Relaxed crystal structures

Ag3Au6Zn (P21/m), relaxed in r2SCAN:
{"group": "P2_1/m", "cell": {"a": 9.126, "b": 4.123, "c": 9.098, "beta": 91.09}, "sites": [["Ag", "2e", 0.0115, 0.25, 0.2507], ["Ag", "2e", 0.4019, 0.25, 0.0514], ["Ag", "2e", 0.7919, 0.25, 0.8475], ["Au", "2e", 0.0984, 0.25, 0.9504], ["Au", "2e", 0.1921, 0.25, 0.6523], ["Au", "2e", 0.3195, 0.25, 0.3662], ["Au", "2e", 0.4938, 0.25, 0.7337], ["Au", "2e", 0.7005, 0.25, 0.151], ["Au", "2e", 0.8925, 0.25, 0.5496], ["Zn", "2e", 0.6117, 0.25, 0.4425]]}

Au2Zn (P-3m1), relaxed in r2SCAN:
{"group": "P-3m1", "cell": {"a": 2.95, "c": 6.579}, "sites": [["Zn", "1a", 0, 0, 0], ["Au", "2d", "1/3", "2/3", 0.314]]}

Au3Zn (R-3m), relaxed in r2SCAN:
{"group": "R-3m", "cell": {"a": 2.93, "c": 27.047}, "sites": [["Zn", "3a", 0, 0, 0], ["Au", "3b", 0, 0, 0.5], ["Au", "6c", 0, 0, 0.2567]]}

Au5Zn (R32), relaxed in r2SCAN:
{"group": "R32", "cell": {"a": 4.984, "c": 14.232}, "sites": [["Zn", "3a", 0, 0, 0], ["Au", "6c", 0, 0, 0.3338], ["Au", "9e", 0.3369, 0, 0.5]]}

AgAu5 (R32), relaxed in r2SCAN:
{"group": "R32", "cell": {"a": 5.029, "c": 14.39}, "sites": [["Ag", "3a", 0, 0, 0], ["Au", "6c", 0, 0, 0.3322], ["Au", "9e", 0.3323, 0, 0.5]]}

Au5Zn (Cmmm), relaxed in r2SCAN:
{"group": "Cmmm", "cell": {"a": 3.949, "b": 12.233, "c": 4.218}, "sites": [["Au", "2a", 0, 0, 0], ["Au", "4i", 0, 0.3338, 0], ["Au", "4j", 0, 0.1579, 0.5], ["Zn", "2c", 0.5, 0, 0.5]]}

Au4Zn (C2/m), relaxed in r2SCAN:
{"group": "C2/m", "cell": {"a": 4.686, "b": 9.484, "c": 11.421, "beta": 92.74}, "sites": [["Zn", "2a", 0, 0, 0], ["Au", "4g", 0, 0.3502, 0], ["Zn", "4i", 0.4317, 0, 0.2034], ["Au", "8j", 0.4358, 0.3438, 0.1894], ["Au", "4i", 0.8068, 0, 0.3967], ["Au", "8j", 0.8119, 0.334, 0.3943]]}

Au3Zn (I4/mmm), relaxed in r2SCAN:
{"group": "I4/mmm", "cell": {"a": 4.029, "c": 16.394}, "sites": [["Zn", "4e", 0, 0, 0.1295], ["Au", "4e", 0, 0, 0.3773], ["Au", "4c", 0, 0.5, 0], ["Au", "4d", 0, 0.5, 0.25]]}

Au5Zn (C2/m), relaxed in r2SCAN:
{"group": "C2/m", "cell": {"a": 14.581, "b": 2.955, "c": 19.676, "beta": 106.28}, "sites": [["Zn", "4i", 0.0953, 0, 0.0712], ["Au", "4i", 0.4283, 0, 0.045], ["Au", "4i", 0.7618, 0, 0.0673], ["Zn", "4i", 0.3414, 0, 0.186], ["Au", "4i", 0.6786, 0, 0.1834], ["Au", "4i", -0.0042, 0, 0.1767], ["Au", "4i", 0.6019, 0, 0.3058], ["Au", "4i", 0.9334, 0, 0.303], ["Au", "4i", 0.2706, 0, 0.3105], ["Au", "4i", 0.8691, 0, 0.4373], ["Au", "4i", 0.2004, 0, 0.4361], ["Au", "4i", 0.533, 0, 0.4335]]}

Au5Zn (C2/m), relaxed in LDA:
{"group": "C2/m", "cell": {"a": 14.118, "b": 2.888, "c": 20.045, "beta": 109.92}, "sites": [["Zn", "4i", 0.1133, 0, 0.0743], ["Au", "4i", 0.4396, 0, 0.0466], ["Au", "4i", 0.7647, 0, 0.0631], ["Zn", "4i", 0.3777, 0, 0.1685], ["Au", "4i", 0.7285, 0, 0.1951], ["Au", "4i", 0.042, 0, 0.1776], ["Au", "4i", 0.6292, 0, 0.3056], ["Au", "4i", 0.9465, 0, 0.2838], ["Au", "4i", 0.3077, 0, 0.3288], ["Au", "4i", 0.8899, 0, 0.4583], ["Au", "4i", 0.209, 0, 0.4354], ["Au", "4i", 0.5288, 0, 0.4127]]}

Au5Zn (C2/m), relaxed in r2SCAN:
{"group": "C2/m", "cell": {"a": 14.329, "b": 2.955, "c": 20.448, "beta": 110.15}, "sites": [["Zn", "4i", 0.1132, 0, 0.0746], ["Au", "4i", 0.4397, 0, 0.0458], ["Au", "4i", 0.7647, 0, 0.0631], ["Zn", "4i", 0.3761, 0, 0.1684], ["Au", "4i", 0.7268, 0, 0.1942], ["Au", "4i", 0.0398, 0, 0.1767], ["Au", "4i", 0.6286, 0, 0.3052], ["Au", "4i", 0.9454, 0, 0.283], ["Au", "4i", 0.3072, 0, 0.3287], ["Au", "4i", 0.8898, 0, 0.4587], ["Au", "4i", 0.2085, 0, 0.4352], ["Au", "4i", 0.5278, 0, 0.4122]]}

AuZn3 (Pm-3n), relaxed in r2SCAN:
{"group": "Pm-3n", "cell": {"a": 7.851}, "sites": [["Au", "2a", 0, 0, 0], ["Au", "6c", 0.25, 0, 0.5], ["Zn", "24k", 0, 0.1637, 0.3001]]}
